Relaxed structures from a DFT study of interstitial H in amorphous In-Ga oxide (In:Ga = 1:1)

They can include metastable forms and reference structures, such as a clean host or a free molecule. Learned potentials proposed many of the starting structures, and made any amorphous part.

A periodic cell (Ga36HIn36O108, charge +1), relaxed in r2SCAN:
181
Lattice="13.2056 0 0 0 13.2056 0 0 0 13.2056" pbc="T T T"
Ga 1.865 6.455 0.161
In 10.533 4.63 0.473
O 6.382 8.398 0.541
Ga 12.559 8.877 0.625
In 0.956 3.306 0.669
O 4.4 3.204 0.788
O 7.153 3.32 0.76
Ga 5.811 4.52 0.782
O 9.067 6.3 0.91
O 3.015 7.607 1.004
Ga 2.482 9.365 1.024
In 6.604 12.722 1.047
O 9.667 2.602 1.164
O 11.895 11.043 1.379
O 1.738 11.94 1.43
O 4.571 0.138 1.53
O 1.589 5.163 1.45
In 11.342 1.47 1.626
Ga 7.58 9.364 1.635
O 0.759 9.453 1.693
O 7.812 11.193 1.731
O 9.377 9.083 1.841
O 2.128 1.892 1.861
O 5.387 5.862 1.925
Ga 3.974 1.859 2.037
In 4.895 7.958 2.037
Ga 10.131 7.294 2.111
O 11.813 8.119 2.118
O 3.824 9.89 2.163
O 11.097 5.456 2.256
In 9.854 11.13 2.32
O 12.865 2.753 2.448
Ga 0.236 11.536 2.429
O 10.157 0.029 2.609
In 8.069 2.59 2.552
O 7.028 0.819 2.748
In 3.655 11.858 2.682
O 12.879 0.079 2.939
O 6.574 8.822 3.083
Ga 0.86 1.484 3.151
O 6.92 4.187 3.377
In 2.278 5.785 3.386
Ga 13.032 8.683 3.417
In 11.948 4.309 3.708
Ga 5.452 5.387 3.72
O 4.471 1.837 3.828
O 4.004 7.082 3.778
O 9.352 7.086 3.785
O 0.995 7.401 3.924
O 9.565 3.342 3.964
O 3.843 4.477 4.033
O 0.213 10.504 4.009
In 8.535 5.234 4.104
Ga 5.915 0.688 4.215
O 2.262 12.326 4.167
O 5.055 12.217 4.354
In 11.15 13.179 4.44
O 10.391 11.101 4.485
O 0.747 4.742 4.562
Ga 7.106 8.326 4.74
O 1.578 1.795 4.782
O 6.617 6.507 4.781
O 11.817 8.66 4.946
O 11.938 2.55 5.008
O 11.451 5.794 5.218
Ga 4.125 3.159 5.327
Ga 10.238 7.673 5.325
O 7.594 11.73 5.29
Ga 2.662 0.449 5.435
Ga 1.567 11.032 5.444
Ga 10.139 2.529 5.54
O 8.675 8.926 5.486
O 9.591 0.767 5.629
In 3.946 8.041 5.598
Ga 11.994 10.478 5.64
Ga 5.851 11.103 5.627
In 0.162 6.581 5.685
O 5.75 9.238 5.702
O 6.706 1.243 5.79
O 12.468 12.398 5.775
O 2.844 9.771 5.946
Ga 9.084 10.679 5.866
In 0.62 3.233 6.041
O 5.734 3.825 5.999
O 8.753 5.309 6.103
O 3.817 1.523 6.351
O 2.248 6.864 6.382
Ga 8.031 0.118 6.453
O 0.343 10.315 6.727
O 2.11 12.427 6.737
O 2.898 3.859 6.778
In 6.791 5.626 6.789
O 4.796 6.574 7.034
In 10.593 5.179 7.127
O 10.379 7.36 7.115
O 10.667 10.377 7.067
Ga 6.572 2.686 7.235
O 10.187 3.098 7.242
Ga 3.206 5.618 7.404
O 5.483 11.626 7.379
O 0.437 1.84 7.547
O 12.899 4.705 7.511
O 13.2 7.667 7.492
O 8.593 11.778 7.53
In 1.689 8.924 7.618
In 13.022 13.085 7.632
O 7.793 1.305 8.092
Ga 3.368 2.256 8.067
O 7.332 7.22 8.084
O 7.298 4.162 8.206
In 3.567 11.957 8.196
O 10.993 0.067 8.394
In 11.433 8.649 8.373
O 5.153 2.616 8.544
O 3.536 8.737 8.608
Ga 10.24 11.607 8.592
In 5.456 7.928 8.726
In 9.776 1.796 8.831
In 7.009 11.253 8.897
In 0.421 6.181 8.972
O 3.426 0.616 9.069
In 13.087 3.154 9.122
O 2.478 5.729 9.084
O 10.044 5.698 9.05
Ga 8.801 7.09 9.154
O 0.852 12.358 9.274
O 2.174 2.884 9.397
O 9.649 8.643 9.514
O 11.534 10.554 9.625
O 1.137 9.514 9.682
O 11.044 3.269 9.827
O 6.368 9.524 9.77
In 6.173 1.406 9.888
O 5.275 6.193 9.877
O 12.368 7.49 9.921
H 4.514 3.483 10.052
In 6.766 4.783 10.128
Ga 0.07 10.937 10.122
O 3.783 11.191 10.091
O 8.931 11.472 10.082
O 6.349 12.644 10.247
In 1.742 0.882 10.337
O 13.03 1.522 10.438
O 0.407 4.725 10.485
Ga 2.273 4.417 10.61
Ga 10.224 4.863 10.637
In 2.998 9.353 10.6
O 7.22 2.907 10.789
O 8.265 6.135 10.781
O 9.643 1.096 10.91
O 4.263 3.927 10.888
In 9.877 9.749 11.239
Ga 4.527 6.42 11.535
In 4.549 12.495 11.51
Ga 8.937 12.698 11.511
In 11.466 2.091 11.632
O 4.498 8.275 11.569
O 4.964 1.315 11.699
Ga 12.167 7.245 11.67
O 2.8 5.843 11.895
In 6.174 9.58 11.889
O 9.661 3.738 11.983
O 11.073 5.857 11.962
O 0.015 11.401 11.974
O 2.544 13.125 11.997
O 2.111 2.994 12.136
O 8.18 8.963 12.104
Ga 3.914 2.651 12.276
O 11.466 8.866 12.363
In 8.242 2.35 12.502
O 5.992 5.629 12.461
O 10.048 11.516 12.462
O 2.479 10.137 12.557
In 7.794 6.964 12.669
O 7.846 0.308 12.769
Ga 1.666 11.781 12.8
O 0.362 7.432 12.898
O 5.634 11.346 12.851
Ga 11.738 11.957 12.949
O 11.869 0.543 13.076
O 12.2 3.291 13.178

A periodic cell (Ga36HIn36O108, charge +1), relaxed in HSE06:
181
Lattice="13.2056 0 0 0 13.2056 0 0 0 13.2056" pbc="T T T"
Ga 1.885 6.447 0.17
In 10.552 4.63 0.46
O 6.382 8.416 0.544
Ga 12.577 8.804 0.613
In 0.956 3.32 0.682
O 4.43 3.181 0.785
O 7.175 3.362 0.756
Ga 5.807 4.531 0.789
O 9.1 6.317 0.879
O 3.026 7.626 0.979
Ga 2.478 9.377 1.013
In 6.613 12.731 1.028
O 9.669 2.607 1.173
O 11.881 11.072 1.401
O 1.728 11.924 1.426
O 4.579 0.129 1.544
O 1.613 5.166 1.469
In 11.328 1.467 1.636
Ga 7.571 9.375 1.648
O 0.749 9.432 1.671
O 7.815 11.202 1.72
O 2.127 1.907 1.875
O 5.366 5.867 1.933
O 9.362 9.086 1.869
Ga 3.975 1.852 2.039
In 4.887 7.963 2.036
Ga 10.124 7.289 2.116
O 11.803 8.114 2.116
O 3.825 9.902 2.141
O 11.108 5.44 2.242
In 9.852 11.123 2.328
O 12.85 2.749 2.443
Ga 0.226 11.544 2.431
In 8.059 2.617 2.546
O 10.166 0.018 2.616
O 7.027 0.844 2.722
In 3.663 11.854 2.687
O 12.88 0.081 2.958
O 6.571 8.804 3.081
Ga 0.848 1.494 3.151
O 6.922 4.214 3.366
In 2.279 5.784 3.414
Ga 13.026 8.683 3.412
In 11.963 4.334 3.705
Ga 5.452 5.398 3.723
O 4.49 1.852 3.821
O 9.37 7.049 3.792
O 3.986 7.102 3.775
O 0.966 7.382 3.919
O 9.521 3.34 3.983
O 0.225 10.498 3.997
O 3.852 4.498 4.069
In 8.518 5.227 4.147
Ga 5.925 0.69 4.2
O 2.287 12.313 4.176
O 5.089 12.21 4.326
In 11.133 13.145 4.44
O 10.386 11.088 4.483
O 0.75 4.736 4.571
Ga 7.094 8.322 4.745
O 1.543 1.781 4.794
O 6.603 6.508 4.801
O 11.807 8.667 4.934
O 11.93 2.603 5.003
O 11.465 5.789 5.235
Ga 4.147 3.157 5.337
Ga 10.244 7.666 5.327
O 7.616 11.716 5.295
Ga 2.636 0.447 5.445
Ga 1.58 11.014 5.441
Ga 10.141 2.533 5.535
O 8.673 8.909 5.48
O 9.61 0.767 5.632
In 3.946 8.028 5.606
Ga 11.995 10.467 5.648
Ga 5.869 11.104 5.608
In 0.168 6.58 5.691
O 5.739 9.243 5.68
O 6.712 1.219 5.785
O 12.446 12.39 5.782
Ga 9.088 10.658 5.868
In 0.588 3.23 6.041
O 5.761 3.811 6.006
O 2.831 9.736 5.952
O 8.742 5.337 6.131
O 3.803 1.522 6.337
Ga 8.045 0.115 6.449
O 2.255 6.833 6.361
O 0.347 10.308 6.71
O 2.127 12.403 6.733
O 2.929 3.851 6.796
In 6.783 5.632 6.816
O 4.796 6.581 7.047
In 10.584 5.184 7.137
O 10.41 7.354 7.114
O 10.659 10.368 7.068
Ga 6.58 2.679 7.249
O 10.176 3.107 7.234
Ga 3.211 5.613 7.403
O 5.497 11.61 7.361
O 0.403 1.845 7.547
O 12.904 4.698 7.521
O 0.017 7.668 7.489
O 8.586 11.773 7.536
In 1.687 8.939 7.63
In 12.989 13.097 7.623
O 7.819 1.323 8.081
Ga 3.372 2.265 8.063
O 7.32 7.224 8.113
O 7.26 4.173 8.23
In 3.612 11.984 8.166
O 10.978 0.056 8.391
In 11.431 8.63 8.384
O 5.161 2.576 8.545
O 3.521 8.709 8.622
Ga 10.229 11.595 8.594
In 9.799 1.792 8.817
In 5.446 7.929 8.752
In 7.008 11.259 8.895
O 3.38 0.616 9.031
In 0.443 6.172 8.952
In 13.114 3.155 9.135
O 2.482 5.72 9.078
O 9.998 5.675 9.058
Ga 8.777 7.082 9.199
O 0.782 12.374 9.265
O 2.18 2.877 9.409
O 9.667 8.613 9.543
O 11.523 10.538 9.616
O 1.14 9.538 9.682
O 11.067 3.253 9.817
O 6.352 9.545 9.768
In 6.194 1.431 9.915
O 5.276 6.201 9.898
O 12.39 7.471 9.903
H 4.502 3.464 10.055
In 6.761 4.796 10.146
Ga 0.051 10.94 10.121
O 3.757 11.211 10.057
O 8.924 11.477 10.088
O 6.298 12.664 10.183
In 1.73 0.85 10.306
O 13.054 1.547 10.463
O 0.419 4.733 10.469
Ga 2.279 4.419 10.616
Ga 10.27 4.83 10.622
In 3 9.379 10.588
O 7.205 2.93 10.828
O 8.227 6.155 10.805
O 9.663 1.102 10.896
O 4.266 3.921 10.882
In 9.875 9.74 11.248
Ga 4.528 6.448 11.548
In 4.54 12.498 11.476
Ga 8.971 12.71 11.51
In 11.48 2.086 11.637
Ga 12.175 7.227 11.646
O 4.502 8.302 11.552
O 4.934 1.311 11.676
O 11.091 5.837 11.94
O 2.81 5.853 11.895
In 6.178 9.589 11.888
O 9.687 3.724 11.978
O 0.007 11.421 11.97
O 2.535 13.112 11.969
O 8.173 8.966 12.097
O 2.123 3.038 12.168
Ga 3.913 2.658 12.275
O 11.484 8.846 12.352
O 10.065 11.51 12.441
In 8.255 2.368 12.516
O 5.978 5.659 12.486
O 2.468 10.142 12.545
O 7.852 0.324 12.745
In 7.788 6.979 12.685
O 5.652 11.374 12.807
Ga 1.66 11.783 12.796
O 0.358 7.383 12.894
Ga 11.741 11.957 12.965
O 11.829 0.545 13.088
O 12.215 3.295 13.17

A periodic cell (Ga36HIn36O108, charge +1), relaxed in r2SCAN:
181
Lattice="13.2056 0 0 0 13.2056 0 0 0 13.2056" pbc="T T T"
Ga 1.806 6.449 0.16
In 10.507 4.613 0.41
In 0.951 3.286 0.596
O 6.406 8.4 0.553
Ga 12.517 8.854 0.621
O 7.123 3.32 0.685
O 4.385 3.259 0.835
Ga 5.804 4.551 0.811
O 9.049 6.273 0.885
O 2.951 7.592 1.038
Ga 2.445 9.36 1.01
O 9.647 2.598 1.123
In 6.637 12.712 1.09
O 1.569 5.132 1.429
O 11.861 11.041 1.361
O 1.715 11.935 1.426
O 4.578 0.127 1.525
In 11.323 1.456 1.596
Ga 7.575 9.348 1.677
O 0.721 9.451 1.681
O 2.127 1.881 1.819
O 7.824 11.178 1.782
O 5.377 5.911 1.924
O 9.368 9.06 1.862
Ga 3.97 1.858 2.015
In 4.871 7.988 2.01
Ga 10.126 7.257 2.089
O 11.791 8.119 2.131
O 3.792 9.894 2.14
O 11.131 5.457 2.168
O 12.862 2.745 2.372
In 9.858 11.12 2.354
Ga 0.209 11.524 2.41
In 8.046 2.627 2.515
O 10.159 0.031 2.606
O 7.029 0.844 2.739
In 3.637 11.859 2.674
O 12.876 0.077 2.904
Ga 0.856 1.484 3.103
O 6.526 8.846 3.109
O 6.904 4.236 3.296
In 2.276 5.778 3.358
Ga 13.033 8.678 3.413
In 11.96 4.309 3.631
Ga 5.445 5.444 3.72
O 4.471 1.848 3.809
O 9.376 7.047 3.781
O 4.005 7.097 3.772
O 9.552 3.366 3.907
O 0.971 7.373 3.921
O 3.86 4.502 4.035
O 0.208 10.508 3.999
In 8.501 5.235 4.14
Ga 5.905 0.69 4.201
O 2.255 12.336 4.166
O 5.039 12.223 4.347
In 11.19 0.03 4.429
O 0.754 4.711 4.525
O 10.389 11.138 4.502
O 1.549 1.787 4.747
O 6.64 6.522 4.801
Ga 7.059 8.357 4.767
O 11.92 2.481 4.891
O 11.814 8.693 4.93
O 11.462 5.718 5.181
Ga 4.175 3.177 5.314
Ga 10.223 7.759 5.272
O 7.566 11.746 5.29
Ga 2.655 0.468 5.414
O 8.662 8.964 5.431
Ga 1.541 11.056 5.43
Ga 10.132 2.565 5.483
O 9.604 0.797 5.594
In 3.913 8.071 5.574
Ga 11.98 10.504 5.642
In 0.153 6.53 5.69
Ga 5.822 11.144 5.66
O 6.694 1.24 5.766
O 5.725 9.268 5.754
O 12.488 12.413 5.762
O 2.797 9.778 5.903
Ga 9.062 10.713 5.859
In 0.547 3.203 5.988
O 5.808 3.84 5.966
O 8.694 5.093 6.139
O 3.793 1.545 6.326
Ga 8.051 0.157 6.42
O 2.235 6.892 6.375
O 0.329 10.361 6.744
O 2.112 12.46 6.747
O 2.951 3.897 6.752
In 6.78 5.628 6.83
O 4.793 6.611 7.013
O 10.368 7.338 7.025
In 10.581 5.191 7.095
O 10.64 10.349 7.058
Ga 6.659 2.704 7.22
O 10.36 3.088 7.189
Ga 3.214 5.648 7.372
O 5.432 11.677 7.408
O 0.42 1.85 7.522
O 12.944 4.731 7.478
O 13.18 7.668 7.478
O 8.592 11.819 7.516
In 1.661 8.939 7.602
In 13.119 13.056 7.624
O 7.926 1.397 7.983
Ga 3.374 2.354 8.009
O 7.319 7.28 8.034
O 7.233 4.208 8.342
In 3.505 11.979 8.271
O 5.181 2.63 8.386
In 11.382 8.584 8.362
O 11.079 13.201 8.381
In 5.452 8.038 8.643
O 3.537 8.876 8.566
Ga 10.245 11.571 8.565
In 9.921 1.727 8.716
In 6.974 11.34 8.912
O 10.012 5.719 9.015
In 0.452 6.193 8.977
O 3.543 0.687 9.136
In 13.121 3.183 9.107
O 2.516 5.771 9.055
Ga 8.686 7.027 9.219
O 2.187 2.899 9.346
O 0.955 12.366 9.297
O 9.623 8.559 9.521
O 11.533 10.523 9.605
O 1.139 9.524 9.675
O 11.048 3.264 9.794
O 6.342 9.588 9.765
In 5.651 1.359 9.869
O 5.186 6.425 9.921
O 12.375 7.483 9.916
H 7.787 2.797 9.958
O 8.913 11.448 10.039
Ga 0.07 10.951 10.098
In 6.33 4.742 10.165
O 3.82 11.242 10.163
O 6.374 12.727 10.312
In 1.798 0.984 10.418
O 13.046 1.519 10.396
Ga 2.413 4.443 10.543
O 0.497 4.721 10.462
Ga 10.137 4.832 10.575
In 3 9.396 10.596
O 7.142 2.768 10.683
O 8.112 5.991 10.736
O 9.617 1.09 10.842
O 4.353 3.989 10.906
In 9.858 9.728 11.206
Ga 8.888 12.695 11.447
In 11.459 2.064 11.578
Ga 4.461 6.522 11.602
Ga 12.112 7.22 11.655
O 4.431 8.372 11.709
In 4.539 12.473 11.677
O 4.931 1.323 11.84
O 9.584 3.705 11.922
O 10.991 5.838 11.895
O 2.744 5.905 11.881
In 6.187 9.566 11.891
O 8.167 8.886 12.025
O 13.172 11.408 11.95
O 2.525 13.11 12.029
O 2.132 2.942 12.078
Ga 3.968 2.805 12.274
O 11.417 8.839 12.362
O 10.005 11.505 12.405
In 8.25 2.287 12.511
O 5.938 5.665 12.476
In 7.778 6.911 12.626
O 2.417 10.142 12.553
O 7.874 0.278 12.791
Ga 1.602 11.779 12.797
O 0.285 7.396 12.911
O 5.688 11.317 12.914
Ga 11.681 11.943 12.924
O 11.826 0.532 13.04
O 12.181 3.289 13.105

A periodic cell (Ga36HIn36O108, charge +1), relaxed in HSE06:
181
Lattice="13.2056 0 0 0 13.2056 0 0 0 13.2056" pbc="T T T"
Ga 1.833 6.442 0.17
In 10.514 4.618 0.395
In 0.945 3.307 0.613
O 6.397 8.42 0.552
Ga 12.537 8.787 0.613
O 7.139 3.357 0.667
O 4.408 3.246 0.847
Ga 5.798 4.565 0.817
O 9.079 6.301 0.848
O 2.975 7.616 1.001
Ga 2.443 9.373 1.002
O 9.644 2.606 1.124
In 6.638 12.728 1.059
O 11.852 11.062 1.388
O 1.706 11.917 1.427
O 1.587 5.143 1.453
O 4.582 0.124 1.552
In 11.306 1.462 1.604
O 0.715 9.426 1.666
Ga 7.567 9.364 1.675
O 7.826 11.193 1.75
O 2.123 1.899 1.835
O 5.361 5.923 1.929
O 9.354 9.066 1.893
Ga 3.968 1.856 2.026
In 4.865 7.996 2.016
Ga 10.114 7.255 2.097
O 11.784 8.103 2.126
O 3.791 9.905 2.127
O 11.118 5.435 2.163
O 12.845 2.742 2.366
In 9.85 11.117 2.357
Ga 0.202 11.527 2.419
In 8.029 2.653 2.499
O 10.17 0.022 2.605
O 7.028 0.867 2.705
In 3.646 11.855 2.682
O 12.878 0.075 2.924
Ga 0.841 1.494 3.1
O 6.532 8.832 3.099
O 6.904 4.266 3.274
In 2.277 5.771 3.392
Ga 13.025 8.67 3.411
In 11.971 4.337 3.629
Ga 5.443 5.457 3.718
O 4.49 1.864 3.809
O 9.391 7.012 3.792
O 3.985 7.115 3.77
O 9.493 3.359 3.93
O 0.942 7.348 3.923
O 0.223 10.495 3.991
O 3.871 4.52 4.069
Ga 5.915 0.691 4.18
In 8.477 5.228 4.177
O 2.282 12.318 4.184
O 5.078 12.212 4.314
In 11.177 13.196 4.42
O 0.753 4.698 4.536
O 10.385 11.123 4.495
O 1.502 1.77 4.759
O 6.625 6.522 4.813
Ga 7.054 8.351 4.762
O 11.904 2.531 4.875
O 11.798 8.699 4.917
O 11.479 5.712 5.202
Ga 4.206 3.179 5.329
Ga 10.227 7.745 5.279
O 7.596 11.727 5.289
Ga 2.618 0.469 5.426
O 8.661 8.941 5.434
Ga 1.555 11.035 5.432
Ga 10.128 2.559 5.473
O 9.629 0.788 5.587
In 3.916 8.058 5.586
Ga 11.981 10.49 5.646
Ga 5.847 11.14 5.632
In 0.165 6.517 5.704
O 5.718 9.273 5.717
O 6.704 1.211 5.752
O 12.469 12.401 5.764
O 2.791 9.749 5.921
Ga 9.07 10.689 5.861
In 0.486 3.189 5.982
O 5.851 3.825 5.965
O 8.684 5.141 6.166
O 3.768 1.544 6.312
Ga 8.07 0.152 6.408
O 2.245 6.862 6.362
O 0.331 10.351 6.729
O 3.012 3.9 6.775
O 2.117 12.443 6.755
In 6.769 5.634 6.859
O 4.8 6.625 7.025
O 10.399 7.333 7.034
In 10.569 5.195 7.104
O 10.634 10.344 7.058
Ga 6.677 2.697 7.231
O 10.349 3.098 7.175
Ga 3.23 5.649 7.381
O 5.456 11.658 7.381
O 0.39 1.846 7.519
O 12.954 4.718 7.484
O 13.202 7.665 7.478
O 8.584 11.813 7.522
In 1.659 8.949 7.615
In 13.091 13.057 7.611
O 7.974 1.419 7.945
Ga 3.378 2.363 8.002
O 7.305 7.282 8.067
In 3.57 12.016 8.225
O 5.192 2.57 8.357
O 7.185 4.216 8.368
In 11.384 8.569 8.377
O 11.065 13.195 8.376
O 3.518 8.826 8.586
Ga 10.232 11.567 8.566
In 9.942 1.731 8.706
In 5.445 8.035 8.682
In 6.974 11.361 8.915
O 9.957 5.679 9.027
In 0.476 6.179 8.959
O 3.521 0.688 9.12
In 13.163 3.177 9.117
O 2.518 5.752 9.055
Ga 8.666 7.019 9.258
O 0.876 12.378 9.29
O 2.195 2.881 9.357
O 9.642 8.53 9.553
O 11.516 10.51 9.6
O 1.127 9.537 9.677
O 11.089 3.243 9.786
O 6.327 9.619 9.765
In 5.611 1.419 9.922
O 5.156 6.418 9.932
O 12.386 7.45 9.896
H 7.766 2.816 9.952
Ga 0.046 10.951 10.102
O 3.761 11.26 10.116
O 8.904 11.468 10.05
In 6.333 4.77 10.2
O 6.28 12.751 10.242
In 1.786 0.923 10.368
O 13.075 1.539 10.421
O 0.509 4.723 10.446
Ga 2.423 4.433 10.557
Ga 10.231 4.792 10.56
In 2.989 9.415 10.582
O 7.147 2.78 10.693
O 9.658 1.1 10.838
O 8.041 6.05 10.763
O 4.372 3.945 10.896
In 9.859 9.721 11.216
Ga 8.947 12.711 11.457
In 11.489 2.051 11.586
Ga 4.458 6.56 11.614
Ga 12.133 7.209 11.635
In 4.519 12.464 11.625
O 4.44 8.406 11.675
O 4.894 1.308 11.865
O 9.595 3.717 11.909
O 11.035 5.814 11.88
O 2.764 5.902 11.888
In 6.191 9.586 11.889
O 8.162 8.915 12.041
O 13.17 11.421 11.953
O 2.513 13.1 12.003
O 2.136 3.008 12.117
Ga 3.956 2.808 12.295
O 11.441 8.822 12.351
O 10.035 11.498 12.39
In 8.265 2.308 12.511
O 5.916 5.693 12.496
O 2.413 10.148 12.544
In 7.763 6.94 12.642
O 7.881 0.296 12.758
Ga 1.601 11.78 12.798
O 0.297 7.359 12.902
O 5.689 11.35 12.871
Ga 11.695 11.94 12.95
O 11.8 0.532 13.058
O 12.187 3.292 13.102

A periodic cell (Ga36HIn36O108, charge -1), relaxed in r2SCAN:
181
Lattice="13.2056 0 0 0 13.2056 0 0 0 13.2056" pbc="T T T"
O 12.239 3.301 0.03
Ga 1.824 6.436 0.164
In 10.538 4.638 0.506
In 1.08 3.235 0.635
O 4.216 3.416 0.622
O 6.376 8.436 0.577
Ga 12.535 8.84 0.618
O 7.088 3.347 0.751
Ga 5.707 4.532 0.771
O 9.143 6.397 0.865
O 2.991 7.576 0.997
Ga 2.468 9.335 1.017
In 6.557 12.775 1.044
O 9.617 2.587 1.167
O 11.878 11.04 1.377
O 1.722 11.881 1.4
O 1.562 5.132 1.452
O 4.59 0.19 1.568
In 11.347 1.529 1.628
O 0.73 9.391 1.699
Ga 7.485 9.472 1.672
O 9.307 9.236 1.81
O 7.769 11.28 1.777
O 2.264 1.925 1.925
O 5.417 5.836 2.021
Ga 4.146 2.021 2.101
Ga 9.995 7.524 2.068
In 4.884 7.917 2.053
O 11.764 8.048 2.094
O 3.841 9.908 2.083
In 9.825 11.247 2.346
O 12.972 2.682 2.435
Ga 0.232 11.51 2.428
O 10.83 5.155 2.481
O 10.204 0.09 2.648
In 8.006 2.571 2.569
H 5.432 2.787 2.596
In 3.655 11.872 2.64
O 7.048 0.76 2.83
O 12.937 0.059 2.923
O 6.527 8.888 3.127
Ga 0.976 1.419 3.163
O 7.266 4.349 3.389
In 2.33 5.761 3.384
Ga 13.006 8.649 3.412
In 12.127 4.146 3.737
O 3.806 7.23 3.715
Ga 5.672 5.221 3.757
O 9.341 7.202 3.765
In 9.103 5.141 3.944
O 0.852 7.267 3.885
O 9.583 3.062 3.997
O 0.213 10.477 3.999
O 4.197 1.493 4.131
O 3.952 4.475 4.067
O 2.266 12.324 4.122
Ga 5.884 0.617 4.25
O 5.055 12.126 4.377
In 11.263 0.059 4.451
O 10.409 11.152 4.485
O 0.848 4.664 4.585
O 1.567 1.725 4.846
O 6.436 6.603 4.826
Ga 7.092 8.333 4.755
O 11.789 8.692 4.92
O 11.98 2.365 5.016
O 11.486 5.597 5.186
Ga 2.893 0.495 5.325
Ga 10.168 7.816 5.318
O 7.586 11.742 5.326
Ga 4.117 3.159 5.415
Ga 1.64 11.078 5.44
O 8.649 8.992 5.503
Ga 10.188 2.43 5.597
In 3.997 8.025 5.567
Ga 12.042 10.501 5.625
O 9.668 0.663 5.744
In 0.138 6.504 5.707
Ga 5.848 11.09 5.693
O 6.72 1.224 5.793
O 5.783 9.233 5.808
O 12.525 12.399 5.786
O 5.8 3.807 5.902
O 2.875 9.76 5.892
Ga 9.115 10.742 5.867
O 8.81 5.369 5.953
In 0.768 3.207 6.116
O 2.24 6.908 6.355
Ga 8.047 0.11 6.476
O 3.784 1.588 6.547
In 6.869 5.644 6.686
O 0.402 10.348 6.709
O 2.256 12.472 6.684
O 2.893 3.942 6.751
O 4.81 6.57 7.035
O 10.455 7.353 7.037
In 10.566 5.183 7.104
O 10.699 10.376 7.053
Ga 6.641 2.685 7.18
O 10.19 3.102 7.256
Ga 3.205 5.673 7.375
O 5.482 11.677 7.429
O 12.944 4.741 7.501
O 13.202 7.678 7.48
O 0.321 1.881 7.599
In 1.72 8.918 7.559
O 8.612 11.756 7.556
In 13.063 13.103 7.638
O 7.379 7.238 8.019
O 7.835 1.298 8.079
O 7.342 4.201 8.125
Ga 3.487 2.258 8.232
In 3.54 12.03 8.264
O 11.035 0.049 8.431
In 11.425 8.623 8.378
O 5.284 2.648 8.519
In 5.494 7.972 8.635
O 3.554 8.748 8.576
Ga 10.266 11.597 8.594
In 9.795 1.774 8.848
In 7.011 11.263 8.919
O 10.092 5.744 9.04
In 0.434 6.205 8.98
O 2.501 5.803 9.057
In 13.035 3.196 9.155
Ga 8.742 7.032 9.208
O 3.543 0.644 9.288
O 2.172 2.913 9.344
O 0.923 12.417 9.284
O 9.652 8.576 9.536
O 1.171 9.562 9.629
O 11.558 10.538 9.606
O 10.99 3.289 9.842
O 6.378 9.522 9.76
In 6.173 1.41 9.904
O 5.349 6.333 9.888
O 12.411 7.528 9.944
In 6.46 4.622 9.998
Ga 0.096 10.972 10.082
O 3.859 11.169 10.107
O 8.952 11.444 10.091
O 6.45 12.662 10.311
In 1.752 1.018 10.483
O 13.001 1.557 10.473
Ga 2.382 4.462 10.517
O 0.472 4.732 10.468
Ga 10.052 4.866 10.64
In 3.013 9.334 10.571
O 7.311 2.904 10.72
O 8.227 5.952 10.753
O 9.645 1.07 10.911
O 4.312 4.117 10.866
In 9.841 9.734 11.242
Ga 4.486 6.364 11.51
In 4.558 12.543 11.504
Ga 8.897 12.697 11.509
O 4.457 8.257 11.608
O 5.026 1.359 11.739
In 11.43 2.132 11.665
Ga 12.114 7.214 11.667
O 11.022 5.826 11.948
O 2.707 5.914 11.851
In 6.121 9.552 11.887
O 13.179 11.419 11.942
O 2.114 2.836 12.022
O 9.694 3.691 12.031
O 8.129 8.882 12.022
O 2.547 13.059 12.01
Ga 3.991 2.8 12.127
O 11.413 8.838 12.375
In 8.197 2.374 12.52
O 5.956 5.719 12.53
O 2.381 10.055 12.526
O 10.011 11.506 12.477
In 7.754 6.911 12.631
O 7.854 0.325 12.802
O 5.632 11.353 12.835
Ga 1.638 11.723 12.773
O 0.284 7.376 12.926
Ga 11.708 11.964 12.948
O 11.832 0.551 13.086
